Relaxed crystal structures

LaPd2Al2 (P4/nmm), relaxed in PBEsol:
{"group": "P4/nmm", "origin": 2, "cell": {"a": 4.376, "c": 10.047}, "sites": [["La", "2c", 0.25, 0.25, 0.2525], ["Pd", "2c", 0.25, 0.25, 0.8708], ["Pd", "2b", 0.75, 0.25, 0.5], ["Al", "2a", 0.75, 0.25, 0], ["Al", "2c", 0.25, 0.25, 0.6229]]}

LaPt2Al2 (I4/mmm), relaxed in r2SCAN:
{"group": "I4/mmm", "cell": {"a": 4.192, "c": 11.206}, "sites": [["La", "2a", 0, 0, 0], ["Al", "4d", 0, 0.5, 0.25], ["Pt", "4e", 0, 0, 0.3766]]}

LaPd2Al2 (I4/mmm), relaxed in r2SCAN:
{"group": "I4/mmm", "cell": {"a": 4.222, "c": 11.137}, "sites": [["La", "2a", 0, 0, 0], ["Al", "4d", 0, 0.5, 0.25], ["Pd", "4e", 0, 0, 0.3757]]}

LaPt2B2 (Fddd), relaxed in r2SCAN:
{"group": "Fddd", "origin": 2, "cell": {"a": 6.357, "b": 10.224, "c": 9.87}, "sites": [["La", "8a", 0.125, 0.125, 0.125], ["Pt", "16g", 0.125, 0.125, 0.4844], ["B", "16f", 0.125, 0.4533, 0.125]]}

LaPt2Be2 (Fddd), relaxed in r2SCAN:
{"group": "Fddd", "origin": 2, "cell": {"a": 5.534, "b": 9.783, "c": 12.761}, "sites": [["La", "8a", 0.125, 0.125, 0.125], ["Pt", "16g", 0.125, 0.125, 0.5044], ["Be", "16f", 0.125, 0.4472, 0.125]]}

YPt2Be2 (I4/mmm), relaxed in r2SCAN:
{"group": "I4/mmm", "cell": {"a": 3.903, "c": 10.201}, "sites": [["Y", "2a", 0, 0, 0], ["Be", "4d", 0, 0.5, 0.25], ["Pt", "4e", 0, 0, 0.3676]]}

YPt2Be2 (Fddd), relaxed in r2SCAN:
{"group": "Fddd", "origin": 2, "cell": {"a": 5.172, "b": 9.642, "c": 12.914}, "sites": [["Y", "8a", 0.125, 0.125, 0.125], ["Pt", "16g", 0.125, 0.125, 0.5069], ["Be", "16f", 0.125, 0.4433, 0.125]]}

LaIr2Be2 (I4/mmm), relaxed in r2SCAN:
{"group": "I4/mmm", "cell": {"a": 4.024, "c": 9.904}, "sites": [["La", "2a", 0, 0, 0], ["Be", "4d", 0, 0.5, 0.25], ["Ir", "4e", 0, 0, 0.3672]]}
